Relaxed surfaces of HgSnAs2 (I-42d)

Miller indices refer to the conventional cell with roughly a = 6.2 Å, c = 12.2 Å. A slab's termination, or an adsorbate's site, needn't be the most stable one. Unless it was free, the lattice is the bulk crystal's, which may come from another functional.

A (101) slab with AsHg2 beyond the crystal's formula (9 As, 6 Hg and 4 Sn atoms), relaxed in r2SCAN+rVV10:
19
Lattice="6.1204 0 0 -3.0602 6.7345 0 0 0 26.547" pbc="T T F"
As 1.152 4.688 7.446
Hg 2.921 6.389 7.946
Hg 2.866 3.268 8.769
As 1.748 0.795 9.164
Sn 0.095 5.358 9.797
As -1.419 3.343 10.57
Sn 0.096 1.269 11.208
As 1.619 5.978 11.854
Hg 3.129 3.963 12.652
As 1.587 1.922 13.273
Hg 0.069 6.615 13.895
As -1.441 4.601 14.693
Sn 0.096 2.575 15.339
As 4.701 0.501 15.977
Sn 3.155 5.221 16.749
As 1.748 3.049 17.383
Hg 2.866 0.577 17.778
Hg -0.139 4.189 18.601
As -1.909 5.891 19.101

A (101) slab with As2Hg6 beyond the crystal's formula (18 As, 14 Hg and 8 Sn atoms), relaxed in r2SCAN+rVV10:
40
Lattice="6.1204 0 0 0 13.469 0 0 0 34.725" pbc="T T F"
Hg 4.789 3.358 9.645
As 1.049 1.894 11.526
As 4.15 8.567 11.518
Hg 2.837 3.605 11.982
Hg 5.917 10.277 12.006
Hg 2.765 0.484 12.868
Hg 5.86 7.175 12.874
As 1.671 11.448 13.217
As 4.684 4.74 13.294
Sn 6.11 2.57 13.876
Sn 3.085 9.276 13.862
As 4.609 0.547 14.657
As 1.562 7.282 14.676
Sn 3.05 5.198 15.333
Sn 0.018 11.937 15.259
As 1.531 3.15 15.933
As 4.585 9.928 15.927
Hg 6.098 7.925 16.749
Hg 3.068 1.147 16.772
As 1.484 12.596 17.342
As 4.544 5.89 17.383
Hg 0.008 3.87 17.953
Hg 3.038 10.561 17.975
As 4.592 1.866 18.792
As 1.525 8.558 18.797
Sn 6.111 13.288 19.392
Sn 3.079 6.549 19.466
As 4.622 11.204 20.049
As 1.549 4.469 20.068
Sn 3.05 2.447 20.849
Sn 0.025 9.209 20.863
As 1.624 0.277 21.431
As 4.732 7.038 21.508
Hg 5.825 4.532 21.856
Hg 2.8 11.311 21.851
Hg 5.898 1.412 22.743
Hg 2.857 8.209 22.718
As 4.109 3.122 23.199
As 1.09 9.918 23.207
Hg 1.729 1.658 25.08

A (101) slab with As2Hg6 beyond the crystal's formula (18 As, 14 Hg and 8 Sn atoms), relaxed in r2SCAN+rVV10:
40
Lattice="6.1204 0 0 0 13.469 0 0 0 34.725" pbc="T T F"
Hg 4.808 3.435 9.661
As 1.063 1.918 11.535
As 4.142 8.633 11.527
Hg 2.838 3.646 11.986
Hg 5.903 10.345 12.02
Hg 2.785 0.517 12.877
Hg 5.847 7.215 12.86
As 1.669 11.499 13.233
As 4.695 4.776 13.294
Sn 6.116 2.6 13.879
Sn 3.074 9.32 13.874
As 4.617 0.586 14.677
As 1.557 7.314 14.664
Sn 3.05 5.237 15.326
Sn 0.013 11.973 15.275
As 1.534 3.189 15.935
As 4.592 9.955 15.932
Hg 6.094 7.944 16.737
Hg 3.03 1.178 16.772
As 4.561 5.895 17.373
As 1.5 12.591 17.352
Hg 6.09 3.838 17.953
Hg 3.034 10.541 17.988
As 4.594 1.828 18.79
As 1.531 8.531 18.793
Sn 6.11 13.249 19.399
Sn 3.074 6.513 19.45
As 1.557 4.43 20.048
As 4.617 11.172 20.061
Sn 3.056 2.417 20.846
Sn 0.014 9.165 20.851
As 1.635 0.241 21.431
As 4.729 6.986 21.492
Hg 5.845 4.5 21.848
Hg 2.787 11.27 21.865
Hg 5.898 1.37 22.739
Hg 2.843 8.14 22.705
As 4.123 3.098 23.19
As 1.082 9.852 23.198
Hg 1.748 1.581 25.064

A (101) slab with AsHg4 beyond the crystal's formula (9 As, 8 Hg and 4 Sn atoms), relaxed in r2SCAN+rVV10:
21
Lattice="6.1204 0 0 -3.0602 6.7345 0 0 0 34.725" pbc="T T F"
Hg -1.374 3.329 9.65
As 1.02 1.887 11.527
Hg 2.788 3.623 11.971
Hg 2.738 0.485 12.872
As -1.48 4.767 13.273
Sn -0.055 2.589 13.866
As 4.564 0.58 14.678
Sn 2.999 5.229 15.308
As 1.459 3.204 15.934
Hg 2.964 1.199 16.745
As -1.618 5.876 17.362
Hg -0.097 3.817 17.98
As 4.519 1.812 18.791
Sn 2.999 6.522 19.417
As 1.503 4.436 20.047
Sn 3.005 2.428 20.859
As 1.58 0.25 21.452
Hg -0.322 4.531 21.853
Hg -0.273 1.393 22.754
As 4.08 3.13 23.198
Hg 1.686 1.688 25.075

A (101) slab (16 As, 8 Hg and 8 Sn atoms), relaxed in r2SCAN+rVV10:
32
Lattice="6.1204 0 0 0 13.469 0 0 0 26.547" pbc="T T F"
As 4.309 11.253 7.642
Hg 0.021 12.856 8.206
Hg 5.622 9.432 9.001
As 1.835 0.813 9.235
As 4.402 7.102 9.179
Sn 3.149 12.063 9.863
As 4.691 3.135 10.14
Sn 5.84 5.414 10.496
As 1.605 10.005 10.523
Sn 0.116 1.262 11.214
Sn 3.07 7.972 11.279
As 4.695 12.698 11.905
Hg 3.138 3.786 12.17
As 1.593 5.97 12.166
Hg 0.142 10.689 12.599
As 1.598 1.919 13.269
As 4.658 8.66 13.278
Hg 3.202 13.359 13.948
As 4.653 4.609 14.381
Hg 0.078 6.793 14.377
As 1.635 11.35 14.642
Sn 0.01 2.607 15.268
Sn 3.176 9.316 15.333
As 4.665 0.574 16.024
Sn 2.779 5.164 16.051
As 1.631 7.444 16.407
Sn 0.088 11.985 16.684
As 4.896 9.765 17.312
As 1.342 3.477 17.368
Hg 2.561 1.147 17.546
Hg 3.081 11.192 18.341
As 1.249 12.795 18.904

A (101) slab with As2 beyond the crystal's formula (18 As, 8 Hg and 8 Sn atoms, net moment 1.5 μB), relaxed in r2SCAN+rVV10:
34
Lattice="6.1204 0 0 0 13.469 0 0 0 26.547" pbc="T T F"
As 4.012 11.206 7.619
Hg 5.816 12.935 8.09
As 3.4 4.566 8.705
As 4.4 6.769 9.001
Hg 5.719 9.889 9.006
As 1.544 0.83 9.16
Sn 0.534 5.28 9.691
Sn 2.813 12.039 9.853
As 4.662 3.705 10.667
As 1.525 9.854 10.681
Sn 5.858 1.32 11.092
Sn 3.202 7.79 11.225
As 4.51 12.617 11.796
As 1.364 6.17 12.021
Hg 2.661 3.994 12.563
Hg 0.015 10.66 12.723
As 1.342 1.819 13.169
As 4.403 8.76 13.378
Hg 3.075 13.388 13.824
Hg 5.722 6.585 13.984
As 4.424 4.409 14.526
As 1.449 11.431 14.751
Sn 0.142 2.788 15.322
Sn 2.798 9.259 15.455
As 4.585 0.724 15.866
As 1.602 6.874 15.88
Sn 5.874 12.009 16.694
Sn 3.594 5.299 16.856
As 4.605 9.749 17.387
Hg 2.659 0.69 17.541
As 1.339 3.81 17.546
As 0.34 6.013 17.842
Hg 2.756 11.113 18.457
As 0.952 12.841 18.927

A (101) slab with Hg2Sn2 beyond the crystal's formula (16 As, 10 Hg and 10 Sn atoms), relaxed in r2SCAN+rVV10:
36
Lattice="6.1204 0 0 0 13.469 0 0 0 29.273" pbc="T T F"
Hg 1.063 8.789 7.781
Sn 2.497 6.451 9.234
As 4.32 8.517 9.176
As 1.276 11.214 10.381
As 4.364 4.502 10.553
Hg 5.691 6.769 10.564
Sn 0.308 2.678 10.665
Hg 3.08 12.941 10.809
Sn 3.059 9.421 11.258
As 4.876 0.787 11.967
As 1.72 7.266 12.02
Sn 0.035 12.02 12.595
Sn 3.096 5.091 12.757
As 1.285 3.254 13.146
As 4.517 10.098 13.349
Hg 3.047 1.454 13.835
Hg 5.893 7.946 13.861
As 1.625 12.71 14.553
As 4.686 5.776 14.72
Hg 6.108 3.562 15.438
Hg 2.832 10.539 15.412
As 1.457 8.388 15.924
As 4.345 1.762 16.127
Sn 0.036 13.394 16.516
Sn 3.096 6.466 16.678
As 1.816 4.229 17.306
As 4.78 11.219 17.253
Sn 6.119 9.065 18.015
Hg 0.019 5.545 18.464
Sn 3.369 2.339 18.608
As 1.304 0.514 18.72
Hg 2.631 11.717 18.709
As 4.336 7.272 18.892
Sn 5.557 12.035 20.039
As 1.26 9.968 20.097
Hg 4.123 9.697 21.492

A (101) slab with As6Hg4 beyond the crystal's formula (22 As, 12 Hg and 8 Sn atoms), relaxed in r2SCAN+rVV10:
42
Lattice="6.1204 0 0 0 13.469 0 0 0 30.636" pbc="T T F"
As 2.522 8.795 7.787
As 2.717 6.5 8.495
Hg 0.351 9.247 9.204
As 1.034 1.935 9.604
As 3.984 8.28 9.665
Hg 2.892 3.523 10.142
Hg 0.701 6.188 10.168
Hg 2.432 0.118 10.869
As 1.255 11.207 11.078
As 4.723 4.804 11.34
Sn 6.059 2.575 11.923
Sn 2.852 9.301 11.957
As 4.471 0.53 12.495
As 1.337 7.278 12.643
Sn 5.96 11.933 13.166
Sn 2.971 5.343 13.353
As 1.53 3.201 13.933
As 4.435 9.945 13.947
Hg 3.103 1.166 14.658
Hg 5.871 7.866 14.703
As 1.372 12.669 15.173
As 4.432 5.816 15.463
Hg 2.811 10.619 15.933
Hg 0.043 3.851 15.978
As 4.59 1.815 16.703
As 1.375 8.541 16.689
Sn 6.031 13.142 17.283
Sn 2.9 6.553 17.47
As 4.397 11.207 17.993
As 1.41 4.486 18.141
Sn 2.999 2.441 18.712
Sn 5.912 9.185 18.679
As 1.663 0.213 19.296
As 4.315 7.279 19.558
Hg 5.492 4.899 19.767
Hg 5.952 1.493 20.494
Hg 3.761 12.297 20.468
As 4.095 3.081 21.032
As 0.924 10.205 20.971
Hg 3.411 9.239 21.432
As 5.777 11.985 22.141
As 5.582 9.69 22.849

A (101) slab with As6Hg4 beyond the crystal's formula (22 As, 12 Hg and 8 Sn atoms), relaxed in r2SCAN+rVV10:
42
Lattice="6.1204 0 0 0 13.469 0 0 0 30.636" pbc="T T F"
As 2.606 8.983 7.881
As 3.103 6.698 8.5
Hg 0.382 9.15 9.203
As 1.009 1.883 9.618
As 4.024 8.519 9.809
Hg 0.876 6.058 9.937
Hg 2.868 3.484 10.155
Hg 2.411 0.091 10.909
As 1.194 11.199 11.126
As 4.725 4.822 11.27
Sn 6.01 2.577 11.907
Sn 2.756 9.338 12.111
As 4.426 0.546 12.537
As 1.282 7.222 12.515
Sn 5.91 11.955 13.213
Sn 2.934 5.305 13.287
As 1.465 3.194 13.925
As 4.4 9.974 14.034
Hg 5.853 7.833 14.574
Hg 3.016 1.165 14.688
As 1.321 12.657 15.234
As 4.382 5.828 15.402
Hg 6.077 3.851 15.948
Hg 2.792 10.652 16.062
As 1.34 8.512 16.602
As 4.525 1.823 16.711
Sn 5.994 13.18 17.349
Sn 2.85 6.531 17.423
As 1.366 4.471 18.099
As 4.342 11.263 18.121
Sn 5.816 9.148 18.525
Sn 2.949 2.439 18.729
As 1.665 0.194 19.366
As 4.254 7.286 19.51
Hg 5.471 4.925 19.727
Hg 5.928 1.533 20.481
Hg 3.936 12.428 20.699
As 0.963 9.967 20.827
As 4.069 3.133 21.018
Hg 3.443 9.336 21.433
As 0.043 11.788 22.136
As 5.666 9.502 22.755
